Relaxed structures from a DFT study of an O vacancy holding one H in amorphous Ga-Zn oxide (Ga:Zn = 2:1)

They can include metastable forms and reference structures, such as a clean host or a free molecule. Learned potentials proposed many of the starting structures, and made any amorphous part.

A periodic cell (Ga48HO95Zn24, charge -1), relaxed in HSE06:
168
Lattice="12.7882 0 0 0 12.7882 0 0 0 12.7882" pbc="T T T"
O 8.506 10.479 0.123
O 12.444 1.528 0.18
Ga 5.625 3.405 0.186
Ga 2.266 7.655 0.183
Zn 7.367 6.819 0.304
O 5.938 5.268 0.377
O 7.022 2.291 0.61
O 0.861 6.468 0.584
H 9.34 6.807 0.604
Zn 5.172 9.019 0.635
O 11.164 11.886 0.64
O 3.745 0.677 0.798
Ga 0.037 12.698 0.968
O 4.041 7.422 1.102
Ga 11.855 3.133 1.164
Zn 1.925 4.722 1.242
O 1.568 9.024 1.286
O 10.904 9.006 1.262
Ga 4.321 11.793 1.341
O 7.999 0.025 1.406
Zn 9.974 0.294 1.612
Zn 12.575 8.109 1.627
O 5.795 10.697 1.557
Ga 7.577 11.012 1.613
Ga 9.595 5.903 1.832
O 10.427 2.118 1.94
O 4.903 3.288 1.908
O 0.728 3.44 1.936
O 10.836 4.577 1.968
Ga 7.023 1.376 2.24
O 7.445 7.698 2.243
Ga 3.991 1.757 2.299
O 8.232 4.712 2.325
Zn 6.323 4.634 2.427
Zn 9.256 8.701 2.426
O 5.426 0.594 2.74
O 2.558 5.723 2.776
O 3.24 11.455 2.788
O 0.411 12.624 2.783
Ga 9.457 3.395 2.857
Ga 4.012 6.822 2.877
Zn 2.517 9.537 2.871
O 8.392 10.325 3.106
O 9.882 7.046 3.272
O 7.937 2.32 3.511
O 5.477 5.955 3.469
O 0.117 7.385 3.458
O 10.258 12.419 3.464
O 2.752 1.932 3.618
O 3.918 8.513 3.619
Zn 0.911 3.003 3.781
Ga 1.858 12.058 3.843
Ga 6.915 7.09 3.892
Ga 11.873 0.067 4.111
Ga 1.341 6.126 4.081
O 1.339 10.303 4.167
Ga 11.3 7.413 4.34
Ga 8.927 11.542 4.384
Zn 5.568 12.418 4.414
O 12.287 1.811 4.471
O 7.505 12.726 4.594
O 9.834 3.671 4.731
O 11.019 9.202 4.716
O 0.462 4.679 4.782
O 7.725 5.942 5.129
Ga 8.201 1.538 5.193
Ga 4.629 8.998 5.235
Ga 12.673 9.958 5.157
O 2.573 6.621 5.349
O 5.216 10.768 5.282
Ga 3.14 1.642 5.433
O 6.095 7.909 5.371
O 1.986 0.151 5.479
Ga 9.358 5.306 5.531
O 4.882 1.08 5.646
Ga 11.03 2.482 5.582
O 11.022 6.135 5.616
O 12.315 11.768 5.555
O 9.835 1.124 5.947
O 9.336 11.173 6.102
O 2.626 3.119 6.321
Zn 3.098 4.989 6.255
Ga 12.421 5.092 6.456
O 0.202 8.711 6.46
Zn 10.121 9.448 6.469
Zn 6.356 6.256 6.58
O 7.412 2.389 6.688
O 3.567 8.984 6.779
O 11.806 3.369 6.938
Zn 1.933 7.562 6.947
Ga 5.57 11.103 7.046
Ga 0.794 12.674 7.008
Ga 5.924 1.337 7.145
O 4.839 5.191 7.18
Ga 10.357 12.339 7.241
O 9.263 7.977 7.347
O 9.068 5.033 7.356
O 1.288 5.483 7.401
O 11.938 0.678 7.497
O 6.633 12.467 7.582
O 6.216 9.572 7.776
O 1.141 11.051 7.841
O 3.946 11.611 7.807
O 11.061 10.614 7.926
Ga 8.385 3.457 7.994
Ga 2.777 10.159 8.048
O 1.966 0.953 8.138
O 11.683 5.824 8.144
Ga 12.711 9.568 8.097
Zn 2.016 2.905 8.175
Ga 7.738 8.609 8.175
Zn 4.927 8.226 8.325
Ga 9.976 6.464 8.426
O 6.717 7.074 8.472
O 4.816 1.685 8.553
Ga 11.727 2.257 8.56
O 1.553 8.695 8.656
Ga 3.556 0.336 8.806
O 9.816 2.572 8.814
O 3.487 7.026 8.775
O 9.373 12.531 8.828
Ga 4.26 5.365 8.915
Ga 0.418 5.256 9.024
O 7.139 3.814 9.235
O 0.297 3.404 9.316
O 11.594 8.673 9.316
Zn 7.47 11.864 9.287
O 3.035 4.061 9.392
O 8.405 9.917 9.352
Ga 10.271 9.973 9.623
O 3.77 9.627 9.7
Ga 9.207 1.217 9.911
Zn 6.041 2.385 9.958
Zn 7.063 5.644 9.986
Ga 2.615 8.084 10.086
O 11.924 1.305 10.215
O 7.355 0.964 10.303
O 5.189 5.461 10.499
O 0.832 6.189 10.503
O 3.697 12.471 10.518
Ga 9.658 6.94 10.844
Zn 12.532 8.019 10.779
O 6.407 10.896 10.789
Ga 4.57 10.864 10.865
Ga 3.212 3.502 11.123
O 10.979 10.85 11.076
O 1.964 2.197 11.346
Ga 0.133 2.408 11.279
O 9.411 8.757 11.326
Ga 7.664 9.574 11.427
O 4.872 2.738 11.471
O 8.186 6.06 11.466
O 1.381 8.764 11.462
Zn 11.21 12.739 11.453
O 3.442 7.365 11.566
O 9.618 1.023 11.674
O 11.289 6.852 11.782
Zn 2.654 0.514 11.97
Ga 12.644 5.672 12.019
O 12.25 3.923 12.184
Ga 4.524 6.01 12.162
O 6.498 8.367 12.204
Zn 7.818 0.965 12.257
O 3.172 4.707 12.524
Zn 1.821 10.319 12.523
O 3.875 10.552 12.62
O 1.263 12.072 12.589
Ga 10.374 10.142 12.702

A periodic cell (Ga48HO95Zn24, charge +1), relaxed in r2SCAN:
168
Lattice="12.7882 0 0 0 12.7882 0 0 0 12.7882" pbc="T T T"
O 3.384 4.381 0.02
O 12.445 1.432 0.095
O 6.006 5.506 0.055
Ga 2.239 7.535 0.117
O 8.5 10.308 0.07
Ga 10.431 10.393 0.06
Ga 5.36 3.759 0.252
O 6.869 2.512 0.48
O 0.787 6.424 0.613
Zn 5.022 9.199 0.664
O 11.139 11.98 0.747
O 3.617 0.777 0.795
Zn 7.368 6.513 0.914
O 3.991 7.572 0.964
Ga 0.105 12.682 0.987
Ga 11.981 3.019 1.145
O 10.942 9.061 1.197
O 7.962 0.157 1.315
Zn 2.002 4.649 1.301
O 1.573 8.956 1.304
Ga 10.211 5.895 1.45
Ga 4.373 11.953 1.357
O 5.832 10.774 1.47
Ga 7.608 11.125 1.51
Zn 9.902 0.381 1.672
Zn 12.615 8.155 1.724
O 10.335 2.206 1.754
O 0.878 3.243 1.895
O 8.588 5.058 1.852
Ga 6.873 1.54 2.034
O 5.035 3.324 2.124
O 11.183 4.516 2.107
O 7.596 7.883 2.249
Zn 9.255 8.807 2.207
Ga 3.93 1.856 2.281
H 10.463 7.177 2.345
O 5.38 0.579 2.623
Ga 9.493 3.573 2.632
O 2.58 5.858 2.722
Ga 4.145 6.828 2.687
Zn 2.653 9.478 2.796
O 3.336 11.415 2.786
O 0.485 12.582 2.785
O 5.75 6.067 2.984
O 8.504 10.482 2.995
O 7.695 2.639 3.314
Zn 6.362 4.271 3.341
O 12.727 7.349 3.519
O 4.085 8.496 3.539
O 10.317 12.547 3.502
O 2.766 1.955 3.666
Zn 0.981 2.983 3.784
Ga 1.932 11.97 3.825
Ga 7.206 7.035 3.876
Ga 1.336 6.2 4.05
Ga 11.976 0.012 4.138
O 1.401 10.201 4.054
Zn 5.655 12.459 4.327
O 12.324 1.787 4.446
O 9.12 6.968 4.372
Ga 11.017 7.311 4.359
Ga 8.964 11.642 4.357
O 7.59 0.113 4.468
O 9.704 3.574 4.57
O 11.013 9.136 4.736
O 0.623 4.646 4.771
O 7.275 5.244 4.896
Ga 8.197 1.789 4.991
Ga 12.739 9.795 5.018
Ga 4.844 8.994 5.119
O 5.511 10.75 5.211
Ga 9.168 5.303 5.283
O 6.222 7.783 5.312
O 2.577 6.612 5.352
O 2.048 0.063 5.466
Ga 3.159 1.594 5.456
Ga 11.025 2.527 5.456
O 11.049 5.916 5.543
O 12.423 11.631 5.529
O 4.929 1.072 5.573
O 9.761 1.239 5.919
O 9.442 11.202 6.093
Zn 2.946 4.897 6.174
O 2.596 3.034 6.385
Ga 12.457 5.042 6.397
Zn 6.179 6.049 6.386
O 0.413 8.651 6.386
O 7.36 2.48 6.524
Zn 10.163 9.439 6.48
O 3.735 9.046 6.692
O 11.795 3.334 6.877
Zn 1.98 7.435 7.004
Ga 5.831 11.156 6.97
Ga 0.817 12.614 6.953
Ga 5.951 1.378 7.082
O 8.966 4.989 7.128
O 4.671 5.136 7.133
Ga 10.156 12.576 7.152
O 11.904 0.564 7.444
O 1.234 5.445 7.446
O 9.326 7.983 7.435
O 6.809 12.569 7.549
O 4.182 11.754 7.698
Ga 8.399 3.379 7.848
O 1.345 10.981 7.798
Ga 0.137 9.566 7.945
O 6.367 9.669 7.88
Ga 3.073 10.329 7.87
O 1.951 0.91 8.116
O 11.617 5.854 8.132
Ga 9.888 6.307 8.115
O 6.662 7.048 8.147
Zn 4.998 8.176 8.082
O 11.191 10.091 8.162
Zn 2.043 2.896 8.259
Ga 7.767 8.527 8.254
O 4.829 1.757 8.483
Ga 11.736 2.198 8.474
O 9.802 2.416 8.641
O 3.388 7.155 8.595
Ga 3.597 0.401 8.774
O 9.373 12.325 8.834
Ga 4.148 5.446 8.865
O 1.074 8.365 8.946
Ga 0.306 5.233 9.048
O 7.188 3.756 9.112
O 0.256 3.376 9.281
Zn 7.276 11.972 9.409
O 2.936 4.198 9.484
Zn 7.149 5.63 9.548
O 3.662 9.699 9.596
O 9.026 6.157 9.749
Ga 9.223 1.122 9.839
O 8.444 9.395 9.81
Ga 10.255 9.922 9.752
Zn 6.024 2.466 9.936
O 11.911 1.269 10.139
Ga 2.643 8.147 10.052
O 7.355 1.016 10.217
O 5.363 5.768 10.204
O 10.866 8.285 10.489
O 3.725 12.496 10.464
O 0.388 6.157 10.593
Zn 12.711 8.083 10.555
O 6.394 10.877 10.78
Ga 4.551 10.871 10.852
O 10.868 10.928 11.141
O 1.989 2.146 11.176
Ga 0.166 2.387 11.167
Ga 3.217 3.523 11.191
Ga 9.668 7.072 11.208
O 4.931 2.887 11.412
O 3.22 6.96 11.382
Zn 11.23 0.071 11.53
O 1.478 8.761 11.51
Ga 7.431 9.299 11.502
O 9.589 1.075 11.617
Ga 5.017 6.679 11.797
O 5.755 8.45 11.794
Zn 2.626 0.487 11.918
Zn 7.803 1.316 12.167
O 12.3 3.812 12.192
Ga 12.478 5.598 12.171
O 8.261 7.654 12.17
O 10.724 6.173 12.465
O 1.223 12.027 12.527
Zn 1.844 10.296 12.623
O 3.841 10.696 12.61

A periodic cell (Ga48HO95Zn24, charge +1), relaxed in HSE06:
168
Lattice="12.7882 0 0 0 12.7882 0 0 0 12.7882" pbc="T T T"
O 3.387 4.348 0.029
O 12.446 1.426 0.087
O 5.989 5.513 0.068
Ga 2.24 7.536 0.126
O 8.487 10.31 0.077
Ga 10.415 10.404 0.073
Ga 5.357 3.759 0.25
O 6.872 2.519 0.477
O 0.811 6.398 0.596
Zn 5.022 9.2 0.656
O 11.13 11.989 0.743
O 3.627 0.77 0.799
Zn 7.386 6.506 0.899
O 3.969 7.596 0.993
Ga 0.095 12.681 0.984
Ga 11.986 3.014 1.131
O 10.926 9.083 1.212
O 7.957 0.166 1.319
Zn 1.998 4.658 1.303
O 1.557 8.954 1.302
Ga 10.223 5.888 1.431
Ga 4.367 11.947 1.361
O 5.828 10.781 1.465
Ga 7.598 11.137 1.512
Zn 9.898 0.387 1.687
Zn 12.6 8.183 1.746
O 10.346 2.207 1.758
O 8.604 5.049 1.826
O 0.874 3.241 1.887
Ga 6.863 1.556 2.03
O 5.055 3.298 2.123
O 11.19 4.512 2.085
Zn 9.236 8.807 2.223
Ga 3.936 1.845 2.282
H 10.479 7.181 2.3
O 7.585 7.868 2.253
O 5.385 0.576 2.624
Ga 9.511 3.58 2.623
O 2.576 5.855 2.738
Ga 4.133 6.833 2.7
Zn 2.642 9.474 2.801
O 3.32 11.415 2.781
O 0.476 12.592 2.781
O 5.727 6.062 3.01
O 8.493 10.493 2.994
O 7.703 2.63 3.321
Zn 6.356 4.27 3.346
O 12.712 7.334 3.519
O 10.32 12.538 3.509
O 4.058 8.488 3.568
O 2.775 1.97 3.661
Zn 0.97 2.982 3.772
Ga 1.917 11.967 3.818
Ga 7.198 7.028 3.872
O 1.37 10.207 4.031
Ga 11.976 0.018 4.138
Ga 1.323 6.192 4.053
O 9.142 6.961 4.342
Zn 5.656 12.457 4.333
O 12.315 1.789 4.446
Ga 11.027 7.317 4.384
Ga 8.966 11.639 4.359
O 7.591 0.1 4.48
O 9.726 3.604 4.548
O 0.605 4.645 4.769
O 11.023 9.135 4.759
O 7.287 5.256 4.889
Ga 8.183 1.775 4.987
Ga 12.738 9.811 5.033
Ga 4.847 8.994 5.124
O 5.507 10.746 5.22
Ga 9.178 5.311 5.271
O 6.226 7.786 5.306
Ga 3.156 1.597 5.446
Ga 11.019 2.542 5.443
O 2.545 6.608 5.364
O 2.041 0.071 5.451
O 12.433 11.643 5.526
O 4.92 1.067 5.575
O 11.05 5.935 5.574
O 9.754 1.26 5.906
O 9.46 11.218 6.092
Zn 2.953 4.902 6.18
O 2.609 3.035 6.38
Ga 12.454 5.034 6.398
Zn 6.185 6.053 6.382
O 0.42 8.679 6.398
O 7.356 2.468 6.52
Zn 10.168 9.454 6.501
O 3.748 9.051 6.704
O 11.786 3.334 6.87
Ga 0.821 12.622 6.949
Zn 1.962 7.427 7.019
Ga 5.824 11.144 6.976
Ga 5.945 1.367 7.077
O 8.96 4.991 7.114
O 4.67 5.156 7.139
Ga 10.146 12.604 7.147
O 11.902 0.57 7.435
O 9.324 7.986 7.439
O 1.218 5.442 7.452
O 6.792 12.56 7.548
O 4.18 11.745 7.705
Ga 8.398 3.38 7.83
O 1.352 10.991 7.799
O 6.377 9.665 7.881
Ga 3.073 10.324 7.88
Ga 0.147 9.585 7.956
O 1.96 0.909 8.105
O 11.604 5.838 8.146
Ga 9.884 6.303 8.104
O 6.666 7.05 8.145
Zn 5 8.173 8.084
O 11.198 10.075 8.189
Zn 2.052 2.897 8.253
Ga 7.769 8.523 8.26
O 4.832 1.742 8.479
Ga 11.732 2.196 8.468
O 9.8 2.429 8.632
O 3.389 7.155 8.611
Ga 3.598 0.393 8.77
O 9.362 12.365 8.819
Ga 4.147 5.449 8.872
O 1.089 8.385 8.948
Ga 0.288 5.213 9.047
O 7.192 3.749 9.095
O 0.258 3.363 9.267
Zn 7.277 11.989 9.411
O 2.955 4.187 9.489
Zn 7.155 5.618 9.533
O 3.662 9.703 9.604
O 9.029 6.161 9.741
Ga 9.215 1.147 9.833
O 8.452 9.378 9.818
Ga 10.265 9.889 9.772
Zn 6.022 2.463 9.927
O 11.912 1.268 10.129
Ga 2.654 8.15 10.063
O 7.357 1.023 10.226
O 5.372 5.776 10.198
Zn 12.728 8.055 10.542
O 10.881 8.272 10.508
O 3.724 12.494 10.459
O 0.394 6.136 10.585
O 6.393 10.868 10.77
Ga 4.555 10.878 10.851
O 1.987 2.141 11.176
Ga 0.167 2.373 11.162
Ga 3.221 3.509 11.195
Ga 9.677 7.058 11.203
O 10.842 10.922 11.151
O 4.94 2.896 11.408
O 3.242 6.977 11.398
Zn 11.216 0.071 11.519
O 1.484 8.748 11.512
Ga 7.44 9.298 11.505
O 9.596 1.102 11.601
Ga 5.033 6.68 11.786
O 5.778 8.44 11.81
Zn 2.623 0.48 11.923
Zn 7.815 1.323 12.172
O 12.308 3.801 12.18
Ga 12.49 5.583 12.165
O 8.28 7.649 12.167
O 10.737 6.156 12.447
O 1.222 12.021 12.541
Zn 1.847 10.29 12.619
O 3.844 10.697 12.604

A periodic cell (Ga48HO95Zn24, charge +1), relaxed in r2SCAN:
168
Lattice="12.7882 0 0 0 12.7882 0 0 0 12.7882" pbc="T T T"
O 12.501 1.478 0.093
Ga 2.1 7.624 0.085
Ga 10.418 10.423 0.09
O 8.492 10.486 0.059
O 6.03 5.472 0.346
O 7.263 2.462 0.444
Zn 7.035 7.191 0.492
O 0.678 6.509 0.629
Zn 4.872 9.186 0.673
O 3.644 0.803 0.815
O 11.144 11.991 0.794
O 3.918 7.424 0.965
Ga 0.076 12.732 1.026
Ga 11.967 3.022 1.157
Zn 1.93 4.688 1.207
O 10.912 9.037 1.157
O 1.538 9.023 1.268
O 7.903 0.12 1.369
Ga 4.394 11.979 1.407
O 5.778 10.719 1.516
Ga 9.92 5.799 1.555
Ga 7.551 11.095 1.576
Zn 9.838 0.325 1.742
Zn 12.558 8.162 1.665
O 10.524 2.064 1.93
O 0.85 3.324 1.918
O 11.058 4.483 2.046
O 8.409 4.778 2.035
Ga 6.812 1.672 2.077
Zn 6.421 4.661 2.223
Ga 4.023 1.867 2.306
O 5.42 3.028 2.285
O 7.453 7.848 2.279
Zn 9.255 8.74 2.298
O 5.397 0.467 2.619
Ga 9.51 3.377 2.736
O 2.541 5.713 2.749
Ga 3.997 6.809 2.755
Zn 2.544 9.55 2.791
O 3.268 11.443 2.768
O 0.455 12.63 2.818
O 10.069 7.066 2.888
O 8.463 10.382 3.026
O 5.517 5.987 3.274
O 8.024 2.276 3.364
O 0.177 7.45 3.498
O 3.946 8.505 3.523
O 2.781 2.004 3.638
O 10.279 12.437 3.554
Zn 0.951 3.01 3.796
Ga 1.921 12.052 3.843
Ga 6.862 7.135 3.852
Ga 1.377 6.147 4.098
O 1.393 10.286 4.124
Ga 11.927 0.035 4.153
Ga 11.285 7.342 4.222
Zn 5.608 12.399 4.319
Ga 8.961 11.488 4.417
O 12.365 1.778 4.539
O 9.844 3.606 4.638
O 11.02 9.112 4.743
O 7.534 12.646 4.672
O 0.46 4.701 4.787
Ga 8.214 1.527 5.044
O 7.732 5.972 5.025
Ga 12.717 9.862 5.053
Ga 4.61 9.015 5.154
O 5.299 10.747 5.248
Ga 3.184 1.66 5.432
Ga 9.318 5.213 5.383
O 2.628 6.585 5.378
O 6.04 7.889 5.362
O 2.041 0.142 5.479
Ga 11.05 2.486 5.549
O 10.945 6.115 5.532
O 4.921 1.052 5.565
O 12.375 11.678 5.579
O 9.82 1.142 5.947
O 9.473 11.098 6.15
Zn 3.181 4.944 6.201
O 2.659 3.124 6.359
Ga 12.401 5.103 6.442
O 0.389 8.67 6.382
O 7.417 2.389 6.518
Zn 6.36 6.214 6.506
Zn 10.201 9.337 6.519
O 3.574 9.025 6.75
O 11.776 3.377 6.945
Zn 1.969 7.42 7.034
Ga 5.779 11.153 6.964
Ga 0.824 12.681 6.965
Ga 5.959 1.345 7.054
O 9.021 4.912 7.198
O 4.833 5.247 7.201
Ga 10.261 12.468 7.166
O 11.928 0.599 7.492
O 1.204 5.488 7.491
O 9.24 7.96 7.46
O 6.793 12.528 7.568
O 4.147 11.773 7.726
O 1.31 11.038 7.827
Ga 8.393 3.314 7.876
Ga 0.141 9.59 7.941
O 6.303 9.653 7.87
Ga 3.023 10.368 7.899
O 1.942 1.001 8.11
O 11.575 5.907 8.096
Zn 4.967 8.194 8.119
O 11.202 10.129 8.146
Zn 2.063 3.001 8.235
Ga 9.825 6.315 8.185
Ga 7.735 8.576 8.345
O 4.836 1.735 8.45
O 6.66 7.07 8.358
Ga 11.76 2.224 8.539
O 9.803 2.38 8.701
O 3.427 7.142 8.667
Ga 3.561 0.436 8.769
Ga 4.255 5.467 8.947
O 1.079 8.355 8.91
O 9.451 12.244 8.855
O 7.067 3.742 8.995
Ga 0.243 5.302 9.082
O 0.284 3.447 9.324
Zn 7.305 11.891 9.38
O 3.083 4.146 9.48
O 3.621 9.755 9.619
Ga 10.242 10.049 9.738
Zn 7.124 5.549 9.755
O 9.013 6.141 9.825
O 8.403 9.616 9.781
Ga 9.258 1.043 9.863
Zn 6.067 2.316 9.854
Ga 2.614 8.207 10.04
O 12.036 1.301 10.17
O 7.4 0.916 10.264
O 10.809 8.308 10.336
O 5.3 5.687 10.472
Zn 12.648 8.16 10.526
O 3.676 12.57 10.478
O 0.18 6.214 10.639
O 6.313 10.919 10.78
Ga 4.481 10.948 10.867
Ga 0.245 2.464 11.201
Ga 3.398 3.521 11.214
Ga 9.712 7.117 11.219
O 10.964 10.905 11.174
O 2.079 2.247 11.291
O 5.146 2.95 11.416
H 7.759 4.39 11.36
O 3.12 7.102 11.405
Zn 11.377 0.05 11.522
O 1.375 8.861 11.467
Ga 7.426 9.488 11.536
O 9.684 0.941 11.611
Zn 2.606 0.532 11.982
O 5.966 8.45 12.107
Ga 6.571 3.854 12.236
O 12.285 3.852 12.217
Ga 12.326 5.642 12.248
Ga 4.509 6.127 12.164
O 8.432 7.925 12.152
Zn 7.909 0.949 12.259
O 1.175 12.095 12.526
O 3.261 4.721 12.61
O 10.579 6.207 12.607
Zn 1.786 10.37 12.587
O 3.792 10.706 12.612

A periodic cell (Ga48HO95Zn24, charge +1), relaxed in HSE06:
168
Lattice="12.7882 0 0 0 12.7882 0 0 0 12.7882" pbc="T T T"
O 12.498 1.474 0.092
Ga 2.107 7.625 0.085
Ga 10.416 10.423 0.099
O 8.493 10.48 0.071
O 6.025 5.472 0.343
O 7.242 2.466 0.447
Zn 7.035 7.196 0.499
O 0.682 6.51 0.611
Zn 4.879 9.195 0.651
O 3.665 0.8 0.819
O 11.144 11.994 0.782
O 3.923 7.43 0.968
Ga 0.074 12.731 1.019
Ga 11.964 3.019 1.151
Zn 1.926 4.703 1.215
O 10.92 9.05 1.168
O 1.549 9.02 1.263
O 7.906 0.122 1.366
Ga 4.398 11.978 1.417
O 5.781 10.727 1.513
Ga 9.929 5.792 1.565
Ga 7.551 11.102 1.578
Zn 9.845 0.327 1.75
Zn 12.57 8.168 1.669
O 10.515 2.072 1.916
O 0.843 3.33 1.909
O 11.058 4.475 2.049
O 8.416 4.778 2.034
Ga 6.814 1.672 2.079
Zn 6.417 4.659 2.226
Ga 4.034 1.858 2.312
O 5.424 3.021 2.297
O 7.459 7.844 2.29
Zn 9.257 8.742 2.302
O 5.404 0.464 2.624
Ga 9.51 3.378 2.732
O 2.542 5.73 2.753
Ga 3.999 6.818 2.752
Zn 2.544 9.55 2.796
O 3.26 11.447 2.766
O 0.45 12.638 2.811
O 10.084 7.068 2.883
O 8.467 10.396 3.027
O 5.516 5.995 3.268
O 8.026 2.276 3.362
O 0.174 7.442 3.502
O 3.935 8.5 3.54
O 2.789 2.014 3.631
O 10.288 12.439 3.558
Zn 0.942 3.013 3.784
Ga 1.908 12.047 3.835
Ga 6.862 7.132 3.854
Ga 1.378 6.149 4.104
O 1.364 10.29 4.095
Ga 11.934 0.036 4.153
Ga 11.286 7.341 4.225
Zn 5.619 12.403 4.332
Ga 8.968 11.498 4.418
O 12.353 1.78 4.531
O 9.839 3.613 4.633
O 7.544 12.653 4.677
O 0.461 4.705 4.786
O 11.03 9.101 4.766
Ga 8.207 1.537 5.042
O 7.737 5.974 5.022
Ga 12.718 9.864 5.06
Ga 4.619 9.016 5.157
O 5.306 10.743 5.255
Ga 3.177 1.658 5.421
Ga 9.319 5.215 5.383
O 2.619 6.573 5.389
O 6.041 7.886 5.358
O 2.032 0.146 5.465
Ga 11.046 2.494 5.538
O 10.946 6.109 5.527
O 4.911 1.053 5.564
O 12.393 11.681 5.571
O 9.81 1.163 5.941
O 9.495 11.115 6.146
Zn 3.211 4.935 6.185
O 2.671 3.122 6.351
Ga 12.397 5.097 6.438
O 0.408 8.691 6.391
O 7.408 2.386 6.519
Zn 6.367 6.215 6.509
Zn 10.2 9.348 6.537
O 3.59 9.031 6.755
O 11.772 3.375 6.935
Ga 5.949 1.343 7.047
Zn 1.964 7.407 7.045
Ga 5.771 11.144 6.973
Ga 0.82 12.681 6.959
O 9.008 4.918 7.192
O 4.837 5.252 7.209
Ga 10.229 12.506 7.167
O 11.919 0.6 7.483
O 1.178 5.489 7.495
O 9.238 7.96 7.472
O 6.771 12.529 7.56
O 4.14 11.766 7.724
O 1.313 11.042 7.827
Ga 8.386 3.319 7.868
Ga 0.148 9.598 7.948
O 6.315 9.653 7.871
Ga 3.021 10.363 7.901
O 1.945 0.995 8.098
O 11.554 5.89 8.098
Zn 4.97 8.197 8.123
Zn 2.062 2.999 8.223
Ga 9.813 6.309 8.19
O 11.204 10.091 8.18
O 4.831 1.723 8.444
O 6.657 7.073 8.358
Ga 7.734 8.571 8.353
Ga 11.754 2.219 8.534
O 9.802 2.406 8.698
O 3.427 7.143 8.673
Ga 3.557 0.428 8.762
O 9.413 12.304 8.834
Ga 4.246 5.468 8.949
O 1.092 8.37 8.915
O 7.068 3.74 8.991
Ga 0.218 5.279 9.076
O 0.277 3.432 9.311
Zn 7.311 11.928 9.375
O 3.084 4.14 9.474
O 3.628 9.759 9.618
Zn 6.049 2.326 9.848
Zn 7.115 5.542 9.753
O 9.007 6.14 9.83
O 8.422 9.575 9.796
Ga 10.262 9.964 9.77
Ga 9.243 1.08 9.859
Ga 2.627 8.214 10.044
O 12.029 1.297 10.164
O 7.394 0.942 10.27
O 10.832 8.264 10.379
O 5.29 5.685 10.47
Zn 12.678 8.118 10.521
O 3.68 12.568 10.469
O 0.185 6.18 10.634
O 6.328 10.917 10.761
Ga 4.498 10.956 10.857
Ga 0.236 2.448 11.203
Ga 3.382 3.524 11.21
Ga 9.705 7.089 11.236
O 10.938 10.89 11.176
O 2.07 2.247 11.297
O 5.13 2.96 11.412
H 7.752 4.377 11.364
O 3.139 7.122 11.413
Zn 11.353 0.042 11.507
O 1.387 8.856 11.467
Ga 7.442 9.489 11.538
O 9.68 0.964 11.598
Zn 2.618 0.533 11.985
O 5.989 8.459 12.106
O 12.282 3.842 12.212
Ga 6.552 3.853 12.238
Ga 12.326 5.628 12.246
Ga 4.504 6.115 12.162
O 8.445 7.92 12.165
Zn 7.913 0.968 12.261
O 1.189 12.094 12.543
O 3.248 4.727 12.6
O 10.582 6.185 12.614
Zn 1.803 10.368 12.58
O 3.807 10.711 12.599
